Relaxed structures from a DFT study of these cases:
- dicarbonyl(methylcyclopentadienyl)(nitrosyl)molybdenum adsorbed on a full inhibitor layer of bis(dimethylamino)dimethylsilane (bound by SiMe2(NMe2)2 → SiC4H12N* + C2H6N*; 1.1 per nm²) on bare TiN(100)
- the reaction Mo(MeCp)(CO)2(NO) → O* + C8H7MoNO2* (Mo(MeCp)(CO)2(NO) = dicarbonyl(methylcyclopentadienyl)(nitrosyl)molybdenum) at a full inhibitor layer of bis(dimethylamino)dimethylsilane (bound by SiMe2(NMe2)2 → SiC4H12N* + C2H6N*; 1.1 per nm²) on bare TiN(100)
- the reaction Mo(MeCp)(CO)2(NO) → Mo(MeCp)(CO)2(NO)* (between the inhibitors; Mo(MeCp)(CO)2(NO) = dicarbonyl(methylcyclopentadienyl)(nitrosyl)molybdenum) at a full inhibitor layer of bis(dimethylamino)dimethylsilane (bound by SiMe2(NMe2)2 → SiC4H12N* + C2H6N*; 1.1 per nm²) on bare TiN(100)
- dicarbonyl(methylcyclopentadienyl)(nitrosyl)molybdenum adsorbed on a full inhibitor layer of bis(dimethylamino)dimethylsilane (bound by SiMe2(NMe2)2 → SiC4H12N* + C2H6N*; 1.1 per nm²), less one molecule per cell, on bare TiN(100)
- the reaction Mo(MeCp)(CO)2(NO) → O* + C8H7MoNO2* (Mo(MeCp)(CO)2(NO) = dicarbonyl(methylcyclopentadienyl)(nitrosyl)molybdenum) at a full inhibitor layer of bis(dimethylamino)dimethylsilane (bound by SiMe2(NMe2)2 → SiC4H12N* + C2H6N*; 1.1 per nm²), less one molecule per cell, on bare TiN(100)

They can include metastable forms and reference structures, such as a clean host or a free molecule. Learned potentials proposed many of the starting structures, and made any amorphous part.

A slab (C20H43MoN85O3Si2Ti80), relaxed in r2SCAN+rVV10 with the first 80 atoms held:
234
Lattice="13.3585 0 0 0 13.3585 0 0 0 27.5" pbc="T T F"
N 0 0 6
N 6.679 0 6
Ti 4.676 0.668 6
Ti 11.355 0.668 6
N 2.672 1.336 6
N 9.351 1.336 6
Ti 0.668 2.004 6
Ti 7.347 2.004 6
N 5.343 2.672 6
N 12.023 2.672 6
Ti 3.34 3.34 6
Ti 10.019 3.34 6
N 1.336 4.008 6
N 8.015 4.008 6
Ti 6.011 4.676 6
Ti 12.691 4.676 6
N 4.008 5.343 6
N 10.687 5.343 6
Ti 2.004 6.011 6
Ti 8.683 6.011 6
N 0 6.679 6
N 6.679 6.679 6
Ti 4.676 7.347 6
Ti 11.355 7.347 6
N 2.672 8.015 6
N 9.351 8.015 6
Ti 0.668 8.683 6
Ti 7.347 8.683 6
N 5.343 9.351 6
N 12.023 9.351 6
Ti 3.34 10.019 6
Ti 10.019 10.019 6
N 1.336 10.687 6
N 8.015 10.687 6
Ti 6.011 11.355 6
Ti 12.691 11.355 6
N 4.008 12.023 6
N 10.687 12.023 6
Ti 2.004 12.691 6
Ti 8.683 12.691 6
Ti 0 0 8.112
Ti 6.679 0 8.112
N 4.676 0.668 8.112
N 11.355 0.668 8.112
Ti 2.672 1.336 8.112
Ti 9.351 1.336 8.112
N 0.668 2.004 8.112
N 7.347 2.004 8.112
Ti 5.343 2.672 8.112
Ti 12.023 2.672 8.112
N 3.34 3.34 8.112
N 10.019 3.34 8.112
Ti 1.336 4.008 8.112
Ti 8.015 4.008 8.112
N 6.011 4.676 8.112
N 12.691 4.676 8.112
Ti 4.008 5.343 8.112
Ti 10.687 5.343 8.112
N 2.004 6.011 8.112
N 8.683 6.011 8.112
Ti 0 6.679 8.112
Ti 6.679 6.679 8.112
N 4.676 7.347 8.112
N 11.355 7.347 8.112
Ti 2.672 8.015 8.112
Ti 9.351 8.015 8.112
N 0.668 8.683 8.112
N 7.347 8.683 8.112
Ti 5.343 9.351 8.112
Ti 12.023 9.351 8.112
N 3.34 10.019 8.112
N 10.019 10.019 8.112
Ti 1.336 10.687 8.112
Ti 8.015 10.687 8.112
N 6.011 11.355 8.112
N 12.691 11.355 8.112
Ti 4.008 12.023 8.112
Ti 10.687 12.023 8.112
N 2.004 12.691 8.112
N 8.683 12.691 8.112
Ti 11.396 0.654 10.204
N 2.678 1.336 10.242
N 9.364 1.337 10.233
Ti 0.667 2.002 10.223
Ti 7.332 1.992 10.224
N 5.331 2.672 10.236
N 12.024 2.673 10.235
Ti 3.315 3.355 10.235
Ti 10.026 3.358 10.225
N 8.008 4.008 10.227
Ti 5.984 4.669 10.226
Ti 12.707 4.685 10.241
N 10.694 5.34 10.238
Ti 2.007 5.983 10.231
Ti 8.701 6.017 10.219
N 0.006 6.677 10.238
N 6.676 6.678 10.232
Ti 11.351 7.327 10.245
Ti 4.67 7.36 10.208
N 2.669 8.012 10.239
N 9.34 8.018 10.232
Ti 0.658 8.672 10.225
Ti 7.31 8.699 10.218
N 5.343 9.352 10.249
N 12.025 9.354 10.235
Ti 3.384 10.017 10.221
Ti 10.028 10.008 10.217
N 1.345 10.681 10.234
N 8.02 10.687 10.231
Ti 6.011 11.353 10.223
Ti 12.703 11.379 10.206
N 4.003 12.029 10.237
N 10.684 12.025 10.234
Ti 1.971 12.702 10.211
Ti 8.663 12.7 10.221
N 6.68 13.355 10.231
N 0.003 0.005 10.25
Ti 4.697 0.664 10.252
N 1.333 4.005 10.276
N 4.005 5.348 10.257
Ti 2.579 1.356 12.221
Ti 9.365 1.363 12.215
Ti 12.043 2.65 12.223
Ti 5.374 2.763 12.24
Ti 8.011 4.005 12.207
Ti 0.096 6.663 12.246
Ti 6.664 6.656 12.215
Ti 2.688 8.051 12.225
Ti 9.272 8.056 12.214
Ti 12.042 9.433 12.216
Ti 1.326 10.685 12.212
Ti 8.021 10.685 12.216
Ti 3.983 11.931 12.223
Ti 10.668 12.034 12.22
N 11.349 0.669 12.345
N 0.661 1.986 12.333
N 12.679 4.681 12.342
Ti 10.614 5.233 12.31
Ti 3.982 5.363 12.345
N 8.67 6.019 12.349
N 4.673 7.346 12.293
N 6.017 11.363 12.328
N 2.018 12.679 12.336
Ti 6.81 13.335 12.298
N 7.348 2.01 12.362
N 3.339 3.327 12.354
N 10.014 3.316 12.394
N 6.023 4.683 12.362
N 2.012 6.038 12.36
N 0.665 8.693 12.377
N 7.349 8.682 12.379
N 3.337 10.021 12.361
N 10.021 10.021 12.378
N 12.685 11.345 12.357
N 8.713 12.688 12.384
N 4.669 0.656 12.618
Ti 1.327 4.003 12.593
N 11.34 7.363 12.638
Ti 5.369 9.333 12.556
Ti 13.351 13.322 12.558
Si 4.96 0.622 14.336
O 1.278 4.002 14.428
Si 11.351 7.079 14.355
O 4.223 5.524 14.529
N 5.282 9.214 14.519
N 13.356 13.296 14.514
N 6.635 0.04 14.61
H 5.407 3.147 14.582
N 10.619 5.466 14.63
H 0.459 6.382 14.607
H 3.183 9.313 14.698
H 7.502 1.962 14.824
H 12.867 1.956 14.764
H 8.631 6.189 14.837
H 0.869 11.402 14.79
H 6.094 11.352 14.832
H 3.775 11.801 14.841
H 12.451 4.416 14.858
H 9.325 8.478 14.943
H 7.344 9.102 14.88
H 8.614 0.599 15.044
H 7.821 11.713 15.029
C 4.854 2.327 15.065
H 3.815 2.657 15.132
H 10.981 3.461 15.133
H 8.826 4.445 15.052
C 13.069 7.049 15.061
H 0.14 8.051 15.108
H 2.748 13.214 15.123
C 7.595 0.96 15.235
C 9.286 5.424 15.246
C 4.056 8.935 15.237
H 10.83 9.338 15.221
C 6.804 12.076 15.23
C 3.772 12.837 15.21
C 12.761 1 15.285
C 11.452 4.439 15.281
C 10.355 8.355 15.293
C 6.4 8.827 15.349
C 0.191 12.102 15.295
H 3.925 7.858 15.403
H 11.686 0.827 15.485
C 3.64 5.237 15.54
H 6.416 7.736 15.535
H 12.606 11.556 15.482
N 1.451 3.807 15.715
H 5.249 2.293 16.084
H 12.997 6.677 16.087
H 4.05 9.407 16.232
H 7.454 1 16.323
H 13.265 1.131 16.253
H 9.353 5.548 16.334
H 6.354 9.309 16.338
H 6.687 12.137 16.32
H 0.635 12.327 16.276
H 4.026 12.771 16.274
H 11.533 4.616 16.361
H 10.304 8.081 16.351
Mo 2.548 4.686 16.972
C 2.114 6.593 16.967
O 1.922 7.739 17.045
H 5.996 3.601 17.568
H 3.687 1.894 17.759
C 3.341 2.785 18.261
H 1.162 2.39 18.501
C 5.637 4.022 18.508
H 5.939 5.069 18.537
C 4.154 3.895 18.65
C 2.012 3.03 18.683
H 6.15 3.501 19.323
C 1.984 4.299 19.306
C 3.312 4.817 19.305
H 1.118 4.781 19.734
H 3.622 5.771 19.706

A slab (C20H43MoN85O3Si2Ti80), relaxed in r2SCAN+rVV10 with the first 80 atoms held:
234
Lattice="13.3585 0 0 0 13.3585 0 0 0 27.5" pbc="T T F"
N 0 0 6
N 6.679 0 6
Ti 4.676 0.668 6
Ti 11.355 0.668 6
N 2.672 1.336 6
N 9.351 1.336 6
Ti 0.668 2.004 6
Ti 7.347 2.004 6
N 5.343 2.672 6
N 12.023 2.672 6
Ti 3.34 3.34 6
Ti 10.019 3.34 6
N 1.336 4.008 6
N 8.015 4.008 6
Ti 6.011 4.676 6
Ti 12.691 4.676 6
N 4.008 5.343 6
N 10.687 5.343 6
Ti 2.004 6.011 6
Ti 8.683 6.011 6
N 0 6.679 6
N 6.679 6.679 6
Ti 4.676 7.347 6
Ti 11.355 7.347 6
N 2.672 8.015 6
N 9.351 8.015 6
Ti 0.668 8.683 6
Ti 7.347 8.683 6
N 5.343 9.351 6
N 12.023 9.351 6
Ti 3.34 10.019 6
Ti 10.019 10.019 6
N 1.336 10.687 6
N 8.015 10.687 6
Ti 6.011 11.355 6
Ti 12.691 11.355 6
N 4.008 12.023 6
N 10.687 12.023 6
Ti 2.004 12.691 6
Ti 8.683 12.691 6
Ti 0 0 8.112
Ti 6.679 0 8.112
N 4.676 0.668 8.112
N 11.355 0.668 8.112
Ti 2.672 1.336 8.112
Ti 9.351 1.336 8.112
N 0.668 2.004 8.112
N 7.347 2.004 8.112
Ti 5.343 2.672 8.112
Ti 12.023 2.672 8.112
N 3.34 3.34 8.112
N 10.019 3.34 8.112
Ti 1.336 4.008 8.112
Ti 8.015 4.008 8.112
N 6.011 4.676 8.112
N 12.691 4.676 8.112
Ti 4.008 5.343 8.112
Ti 10.687 5.343 8.112
N 2.004 6.011 8.112
N 8.683 6.011 8.112
Ti 0 6.679 8.112
Ti 6.679 6.679 8.112
N 4.676 7.347 8.112
N 11.355 7.347 8.112
Ti 2.672 8.015 8.112
Ti 9.351 8.015 8.112
N 0.668 8.683 8.112
N 7.347 8.683 8.112
Ti 5.343 9.351 8.112
Ti 12.023 9.351 8.112
N 3.34 10.019 8.112
N 10.019 10.019 8.112
Ti 1.336 10.687 8.112
Ti 8.015 10.687 8.112
N 6.011 11.355 8.112
N 12.691 11.355 8.112
Ti 4.008 12.023 8.112
Ti 10.687 12.023 8.112
N 2.004 12.691 8.112
N 8.683 12.691 8.112
Ti 11.396 0.653 10.204
N 2.678 1.336 10.243
N 9.364 1.337 10.233
Ti 0.667 2 10.222
Ti 7.333 1.991 10.224
N 5.33 2.672 10.238
N 12.023 2.673 10.235
Ti 3.314 3.355 10.234
Ti 10.026 3.358 10.225
N 8.008 4.008 10.227
Ti 5.985 4.669 10.225
Ti 12.707 4.685 10.24
N 10.694 5.34 10.238
Ti 2.007 5.984 10.23
Ti 8.701 6.017 10.218
N 0.006 6.677 10.237
N 6.676 6.678 10.231
Ti 11.352 7.328 10.246
Ti 4.67 7.36 10.207
N 2.669 8.013 10.238
N 9.34 8.018 10.232
Ti 0.658 8.672 10.225
Ti 7.31 8.7 10.217
N 5.343 9.352 10.249
N 12.025 9.354 10.236
Ti 3.384 10.018 10.222
Ti 10.029 10.008 10.217
N 1.346 10.681 10.234
N 8.02 10.687 10.231
Ti 6.011 11.353 10.224
Ti 12.703 11.379 10.206
N 4.003 12.029 10.238
N 10.684 12.025 10.234
Ti 1.972 12.702 10.212
Ti 8.662 12.701 10.221
N 6.68 13.355 10.231
N 0.003 0.005 10.25
Ti 4.697 0.663 10.252
N 1.332 4.004 10.276
N 4.005 5.348 10.256
Ti 2.58 1.355 12.222
Ti 9.365 1.363 12.215
Ti 12.043 2.65 12.223
Ti 5.373 2.764 12.239
Ti 8.011 4.005 12.207
Ti 0.096 6.664 12.245
Ti 6.664 6.656 12.214
Ti 2.689 8.051 12.224
Ti 9.273 8.055 12.214
Ti 12.042 9.433 12.216
Ti 1.327 10.685 12.213
Ti 8.021 10.685 12.216
Ti 3.984 11.93 12.226
Ti 10.668 12.034 12.22
N 11.349 0.669 12.344
N 0.66 1.984 12.331
N 12.678 4.681 12.34
Ti 10.614 5.234 12.311
Ti 3.982 5.364 12.343
N 8.67 6.019 12.349
N 4.674 7.346 12.291
N 6.017 11.362 12.329
N 2.018 12.68 12.336
Ti 6.809 13.337 12.298
N 7.348 2.011 12.362
N 3.339 3.327 12.354
N 10.014 3.317 12.394
N 6.023 4.683 12.363
N 2.012 6.039 12.358
N 0.665 8.693 12.377
N 7.35 8.682 12.378
N 3.337 10.02 12.365
N 10.021 10.021 12.378
N 12.685 11.345 12.358
N 8.713 12.689 12.384
N 4.669 0.658 12.624
Ti 1.326 4.003 12.583
N 11.341 7.364 12.639
Ti 5.372 9.331 12.559
Ti 13.351 13.321 12.562
Si 4.957 0.608 14.343
O 1.272 3.997 14.417
Si 11.361 7.079 14.357
O 4.216 5.541 14.521
N 5.302 9.206 14.522
N 13.352 13.299 14.517
N 6.637 0.039 14.61
H 5.384 3.123 14.629
N 10.622 5.469 14.632
H 0.47 6.373 14.597
H 3.198 9.209 14.692
H 7.488 1.968 14.827
H 12.872 1.962 14.752
H 8.638 6.201 14.837
H 6.112 11.35 14.829
H 0.824 11.385 14.8
H 3.791 11.763 14.812
H 12.45 4.413 14.859
H 7.369 9.146 14.876
H 8.613 0.614 15.037
H 9.347 8.484 14.964
H 7.837 11.721 15.025
C 4.827 2.298 15.1
H 3.785 2.624 15.148
H 10.977 3.463 15.136
H 8.825 4.457 15.057
C 13.082 7.04 15.055
H 0.156 8.041 15.106
H 2.754 13.164 15.117
C 7.592 0.966 15.233
C 9.29 5.434 15.249
H 10.857 9.342 15.22
C 6.817 12.076 15.228
C 3.781 12.793 15.197
C 12.77 1.013 15.285
C 11.451 4.44 15.283
C 10.38 8.36 15.301
C 4.089 8.923 15.259
C 6.432 8.852 15.35
C 0.176 12.11 15.309
H 11.698 0.844 15.5
C 3.633 5.245 15.529
H 6.474 7.764 15.544
H 4.014 7.859 15.513
H 12.582 11.592 15.525
N 1.461 3.792 15.699
H 5.203 2.258 16.126
H 13.013 6.663 16.08
H 13.287 1.153 16.245
H 4.052 9.475 16.212
H 7.456 0.999 16.322
H 9.356 5.561 16.337
H 6.379 9.341 16.336
H 6.702 12.135 16.318
H 0.647 12.336 16.277
H 4.039 12.711 16.258
H 11.534 4.616 16.363
H 10.341 8.09 16.361
Mo 2.553 4.674 16.958
C 2.126 6.582 16.978
O 1.939 7.729 17.061
H 3.102 1.719 17.684
H 5.137 3.456 18.101
C 3.046 2.653 18.223
C 4.112 3.584 18.414
H 0.904 2.756 18.805
C 1.889 3.195 18.816
H 5.281 6.037 19.007
C 3.626 4.684 19.165
C 2.238 4.458 19.371
C 4.422 5.849 19.654
H 3.82 6.759 19.68
H 1.57 5.123 19.898
H 4.798 5.671 20.666

A slab (C20H43MoN85O3Si2Ti80), relaxed in r2SCAN+rVV10 with the first 80 atoms held:
234
Lattice="13.3585 0 0 0 13.3585 0 0 0 27.5" pbc="T T F"
N 0 0 6
N 6.679 0 6
Ti 4.676 0.668 6
Ti 11.355 0.668 6
N 2.672 1.336 6
N 9.351 1.336 6
Ti 0.668 2.004 6
Ti 7.347 2.004 6
N 5.343 2.672 6
N 12.023 2.672 6
Ti 3.34 3.34 6
Ti 10.019 3.34 6
N 1.336 4.008 6
N 8.015 4.008 6
Ti 6.011 4.676 6
Ti 12.691 4.676 6
N 4.008 5.343 6
N 10.687 5.343 6
Ti 2.004 6.011 6
Ti 8.683 6.011 6
N 0 6.679 6
N 6.679 6.679 6
Ti 4.676 7.347 6
Ti 11.355 7.347 6
N 2.672 8.015 6
N 9.351 8.015 6
Ti 0.668 8.683 6
Ti 7.347 8.683 6
N 5.343 9.351 6
N 12.023 9.351 6
Ti 3.34 10.019 6
Ti 10.019 10.019 6
N 1.336 10.687 6
N 8.015 10.687 6
Ti 6.011 11.355 6
Ti 12.691 11.355 6
N 4.008 12.023 6
N 10.687 12.023 6
Ti 2.004 12.691 6
Ti 8.683 12.691 6
Ti 0 0 8.112
Ti 6.679 0 8.112
N 4.676 0.668 8.112
N 11.355 0.668 8.112
Ti 2.672 1.336 8.112
Ti 9.351 1.336 8.112
N 0.668 2.004 8.112
N 7.347 2.004 8.112
Ti 5.343 2.672 8.112
Ti 12.023 2.672 8.112
N 3.34 3.34 8.112
N 10.019 3.34 8.112
Ti 1.336 4.008 8.112
Ti 8.015 4.008 8.112
N 6.011 4.676 8.112
N 12.691 4.676 8.112
Ti 4.008 5.343 8.112
Ti 10.687 5.343 8.112
N 2.004 6.011 8.112
N 8.683 6.011 8.112
Ti 0 6.679 8.112
Ti 6.679 6.679 8.112
N 4.676 7.347 8.112
N 11.355 7.347 8.112
Ti 2.672 8.015 8.112
Ti 9.351 8.015 8.112
N 0.668 8.683 8.112
N 7.347 8.683 8.112
Ti 5.343 9.351 8.112
Ti 12.023 9.351 8.112
N 3.34 10.019 8.112
N 10.019 10.019 8.112
Ti 1.336 10.687 8.112
Ti 8.015 10.687 8.112
N 6.011 11.355 8.112
N 12.691 11.355 8.112
Ti 4.008 12.023 8.112
Ti 10.687 12.023 8.112
N 2.004 12.691 8.112
N 8.683 12.691 8.112
N 0.003 0.003 10.249
N 6.678 -0.001 10.237
Ti 11.39 0.656 10.203
N 2.678 1.342 10.241
N 9.365 1.34 10.233
Ti 0.666 1.987 10.226
Ti 7.338 1.991 10.214
N 5.336 2.678 10.233
N 12.028 2.674 10.235
Ti 3.334 3.378 10.228
Ti 10.033 3.357 10.221
N 8.005 4.009 10.229
Ti 5.972 4.709 10.2
Ti 12.697 4.692 10.247
N 10.685 5.342 10.234
Ti 2.034 5.993 10.225
Ti 8.683 6.021 10.227
N 0.014 6.674 10.24
N 6.677 6.679 10.25
Ti 4.677 7.329 10.23
Ti 11.35 7.326 10.245
N 2.673 8.016 10.245
N 9.338 8.017 10.238
Ti 0.65 8.67 10.223
Ti 7.299 8.673 10.221
N 12.022 9.354 10.235
Ti 3.391 10.015 10.225
Ti 10.028 10.008 10.217
N 1.344 10.677 10.234
N 8.016 10.681 10.232
Ti 6.009 11.36 10.228
Ti 12.7 11.382 10.21
N 4.002 12.021 10.225
N 10.682 12.025 10.234
Ti 1.98 12.695 10.214
Ti 8.664 12.704 10.222
Ti 4.682 0.648 10.254
N 1.331 4.004 10.254
N 4.002 5.348 10.268
N 5.344 9.349 10.252
Ti 2.571 1.358 12.217
Ti 9.367 1.364 12.214
Ti 12.049 2.654 12.225
Ti 5.352 2.758 12.2
Ti 8.017 3.997 12.204
Ti 0.077 6.664 12.245
Ti 2.678 8.043 12.227
Ti 9.272 8.054 12.22
Ti 12.041 9.431 12.217
Ti 1.323 10.681 12.212
Ti 8.026 10.695 12.212
Ti 3.985 11.914 12.23
Ti 10.667 12.035 12.222
Ti 6.806 0.005 12.304
N 11.349 0.669 12.342
N 7.346 2.017 12.348
Ti 1.345 4.018 12.334
N 6.014 4.641 12.287
Ti 10.632 5.224 12.305
N 4.654 7.373 12.276
N 6.025 11.378 12.319
N 2.012 12.68 12.325
N 0.662 1.998 12.354
N 3.353 3.327 12.351
N 10.016 3.314 12.39
N 12.686 4.68 12.361
N 2.004 6.037 12.365
N 8.673 6.01 12.355
Ti 6.668 6.631 12.389
N 0.662 8.692 12.378
N 7.363 8.685 12.358
N 3.339 10.007 12.375
N 10.021 10.021 12.381
N 12.684 11.345 12.361
N 8.708 12.697 12.396
Ti 13.353 13.323 12.55
N 4.652 0.668 12.575
Ti 5.41 9.335 12.561
Ti 4.015 5.381 12.732
N 11.339 7.359 12.654
Si 4.757 0.399 14.286
O 6.186 6.357 14.345
N 4.964 5.863 14.382
Si 11.331 7.053 14.369
H 3.929 11.283 14.44
O 1.448 4.032 14.505
N 5.605 9.377 14.52
N 13.352 13.3 14.521
N 6.498 0.187 14.627
N 10.636 5.424 14.628
H 0.459 6.441 14.6
H 7.688 9.623 14.715
H 12.994 1.986 14.767
H 6.891 2.262 14.838
H 8.617 6.079 14.834
H 0.631 11.313 14.801
H 12.499 4.43 14.863
H 3.546 9.18 14.89
H 6.345 11.466 14.859
C 3.818 12.265 14.912
H 4.393 2.779 15.032
H 8.872 4.345 15.032
C 2.421 4.584 14.986
H 9.268 8.353 14.989
H 2.757 12.519 14.954
H 8.277 1.205 15.116
H 2.943 1.807 15.133
H 11.056 3.421 15.086
C 13.047 7.064 15.076
H 0.077 8.082 15.109
C 9.3 5.337 15.237
H 10.733 9.297 15.228
H 7.965 12.139 15.161
C 12.814 1.039 15.283
C 7.195 1.307 15.267
C 4.031 1.778 15.269
C 11.49 4.41 15.267
C 10.309 8.293 15.316
C 6.832 9.216 15.26
C 0.06 12.098 15.311
C 6.89 12.301 15.294
C 4.506 9.115 15.406
H 11.725 0.94 15.459
H 7.035 8.153 15.465
H 12.419 11.672 15.526
H 4.587 8.108 15.829
Mo 3.817 5.423 15.941
H 4.169 12.1 15.936
H 13.013 6.698 16.106
C 2.662 6.967 16.17
H 6.787 9.736 16.231
H 13.293 1.122 16.271
H 7.006 1.317 16.349
H 4.216 1.589 16.331
H 9.361 5.45 16.327
H 4.476 9.82 16.255
H 0.547 12.277 16.283
H 11.538 4.56 16.354
H 10.29 8.021 16.376
H 6.686 12.341 16.374
O 2.038 7.868 16.574
H 5.948 3.323 16.691
H 6.698 5.877 17.007
C 5.373 4.089 17.183
C 5.784 5.436 17.379
H 3.483 3.048 17.792
C 4.078 3.946 17.756
C 4.777 6.127 18.084
H 5.607 8.1 18.058
C 3.707 5.2 18.302
H 3.895 8.046 18.488
C 4.848 7.527 18.592
H 2.788 5.42 18.825
H 5.113 7.527 19.654

A slab (C20H43MoN85O3Si2Ti80), relaxed in r2SCAN+rVV10 with the first 80 atoms held:
234
Lattice="13.3585 0 0 0 13.3585 0 0 0 27.5" pbc="T T F"
N 0 0 6
N 6.679 0 6
Ti 4.676 0.668 6
Ti 11.355 0.668 6
N 2.672 1.336 6
N 9.351 1.336 6
Ti 0.668 2.004 6
Ti 7.347 2.004 6
N 5.343 2.672 6
N 12.023 2.672 6
Ti 3.34 3.34 6
Ti 10.019 3.34 6
N 1.336 4.008 6
N 8.015 4.008 6
Ti 6.011 4.676 6
Ti 12.691 4.676 6
N 4.008 5.343 6
N 10.687 5.343 6
Ti 2.004 6.011 6
Ti 8.683 6.011 6
N 0 6.679 6
N 6.679 6.679 6
Ti 4.676 7.347 6
Ti 11.355 7.347 6
N 2.672 8.015 6
N 9.351 8.015 6
Ti 0.668 8.683 6
Ti 7.347 8.683 6
N 5.343 9.351 6
N 12.023 9.351 6
Ti 3.34 10.019 6
Ti 10.019 10.019 6
N 1.336 10.687 6
N 8.015 10.687 6
Ti 6.011 11.355 6
Ti 12.691 11.355 6
N 4.008 12.023 6
N 10.687 12.023 6
Ti 2.004 12.691 6
Ti 8.683 12.691 6
Ti 0 0 8.112
Ti 6.679 0 8.112
N 4.676 0.668 8.112
N 11.355 0.668 8.112
Ti 2.672 1.336 8.112
Ti 9.351 1.336 8.112
N 0.668 2.004 8.112
N 7.347 2.004 8.112
Ti 5.343 2.672 8.112
Ti 12.023 2.672 8.112
N 3.34 3.34 8.112
N 10.019 3.34 8.112
Ti 1.336 4.008 8.112
Ti 8.015 4.008 8.112
N 6.011 4.676 8.112
N 12.691 4.676 8.112
Ti 4.008 5.343 8.112
Ti 10.687 5.343 8.112
N 2.004 6.011 8.112
N 8.683 6.011 8.112
Ti 0 6.679 8.112
Ti 6.679 6.679 8.112
N 4.676 7.347 8.112
N 11.355 7.347 8.112
Ti 2.672 8.015 8.112
Ti 9.351 8.015 8.112
N 0.668 8.683 8.112
N 7.347 8.683 8.112
Ti 5.343 9.351 8.112
Ti 12.023 9.351 8.112
N 3.34 10.019 8.112
N 10.019 10.019 8.112
Ti 1.336 10.687 8.112
Ti 8.015 10.687 8.112
N 6.011 11.355 8.112
N 12.691 11.355 8.112
Ti 4.008 12.023 8.112
Ti 10.687 12.023 8.112
N 2.004 12.691 8.112
N 8.683 12.691 8.112
N 0.004 0.001 10.248
N 6.678 0 10.235
Ti 11.389 0.655 10.201
N 2.679 1.342 10.237
N 9.365 1.341 10.231
Ti 0.666 1.983 10.223
Ti 7.335 1.99 10.214
N 5.34 2.685 10.241
N 12.028 2.671 10.233
Ti 3.34 3.378 10.234
Ti 10.035 3.359 10.219
N 8.006 4.011 10.231
Ti 5.989 4.732 10.208
Ti 12.696 4.687 10.235
N 4.004 5.349 10.24
N 10.68 5.343 10.239
Ti 2.035 5.996 10.229
Ti 8.663 6.033 10.229
N 0.011 6.674 10.241
N 6.678 6.683 10.229
Ti 11.343 7.325 10.244
N 9.335 8.02 10.235
Ti 0.649 8.673 10.22
Ti 7.296 8.655 10.218
N 12.019 9.353 10.235
Ti 3.389 10.008 10.22
Ti 10.021 10.008 10.224
N 1.344 10.676 10.233
N 8.013 10.678 10.239
Ti 6.012 11.361 10.231
Ti 12.7 11.38 10.208
N 4.002 12.018 10.227
N 10.681 12.024 10.234
Ti 1.981 12.694 10.214
Ti 8.665 12.706 10.222
Ti 4.684 0.648 10.255
N 1.335 4.004 10.265
Ti 4.701 7.32 10.252
N 2.679 8.011 10.252
N 5.344 9.348 10.256
Ti 2.577 1.365 12.217
Ti 9.369 1.363 12.211
Ti 12.048 2.646 12.222
Ti 5.36 2.753 12.21
Ti 8.013 4.001 12.204
Ti 0.073 6.671 12.236
Ti 2.674 8.039 12.24
Ti 9.267 8.057 12.226
Ti 12.041 9.426 12.218
Ti 1.323 10.679 12.209
Ti 8.022 10.704 12.219
Ti 3.984 11.92 12.229
Ti 10.667 12.035 12.22
Ti 6.805 0.013 12.303
N 11.35 0.666 12.342
N 7.35 2.023 12.34
Ti 1.325 4.011 12.324
N 6.035 4.641 12.329
Ti 10.66 5.212 12.312
N 8.695 6.005 12.311
N 4.658 7.362 12.316
N 3.333 10.012 12.348
N 6.026 11.374 12.331
N 2.013 12.676 12.326
N 0.662 1.993 12.353
N 3.344 3.316 12.351
N 10.019 3.314 12.385
N 12.688 4.675 12.356
N 1.967 6.039 12.351
N 0.659 8.689 12.377
N 7.358 8.703 12.359
N 10.02 10.026 12.378
N 12.684 11.341 12.353
N 8.708 12.699 12.395
Ti 13.357 13.321 12.548
N 4.655 0.67 12.58
Ti 3.989 5.36 12.599
N 11.334 7.353 12.648
Ti 5.381 9.339 12.561
Ti 6.685 6.644 12.793
Si 4.776 0.425 14.299
O 6.836 6.59 14.441
Si 11.16 7.091 14.37
N 3.909 5.439 14.45
N 5.332 9.34 14.521
H 4.108 11.286 14.508
N 13.354 13.264 14.515
N 6.526 0.241 14.621
O 1.295 3.887 14.633
N 10.667 5.389 14.618
H 3.246 9.007 14.629
H 8.822 8.003 14.716
H 12.934 1.933 14.783
H 6.899 2.32 14.815
H 12.633 4.628 14.846
H 0.269 6.788 14.83
H 0.72 11.304 14.774
H 6.416 11.526 14.838
H 4.361 2.835 14.944
H 8.566 5.76 14.852
C 3.889 12.27 14.946
H 2.812 12.45 14.946
H 9.086 4.067 15.008
H 7.373 9.617 14.952
H 8.295 1.28 15.103
H 2.951 1.814 15.12
H 11.329 3.459 15.087
C 9.83 8.16 15.126
H 10.076 9.222 15.071
H 8.022 12.219 15.146
C 4.042 1.833 15.239
C 9.355 5.111 15.226
C 12.781 7.364 15.229
H 13.083 8.414 15.199
C 4.156 8.905 15.232
C 12.783 0.977 15.291
C 7.212 1.373 15.252
C 11.641 4.496 15.257
C 0.103 12.053 15.286
C 6.943 12.362 15.282
C 2.013 4.385 15.44
C 6.451 9.29 15.436
H 11.698 0.845 15.466
H 4.251 7.853 15.525
H 12.48 11.576 15.473
H 6.617 8.266 15.787
H 4.208 12.158 15.989
H 3.988 9.496 16.148
H 9.736 7.883 16.182
H 13.262 1.065 16.278
H 7.021 1.392 16.333
H 4.242 1.709 16.306
H 11.673 4.657 16.342
H 9.409 5.208 16.318
Mo 3.477 5.304 16.256
H 12.707 7.076 16.281
H 6.275 9.935 16.312
H 0.565 12.235 16.268
H 6.736 12.387 16.361
H 5.981 3.537 16.489
H 6.416 6.15 16.64
C 2.319 6.838 16.604
O 1.742 7.784 16.964
C 5.447 4.218 17.13
C 5.7 5.603 17.239
H 5.211 8.236 17.933
C 4.346 3.9 17.978
H 3.916 2.923 18.138
C 4.772 6.154 18.166
C 3.949 5.09 18.635
C 4.756 7.563 18.658
H 3.742 7.912 18.86
H 3.151 5.185 19.356
H 5.326 7.64 19.588
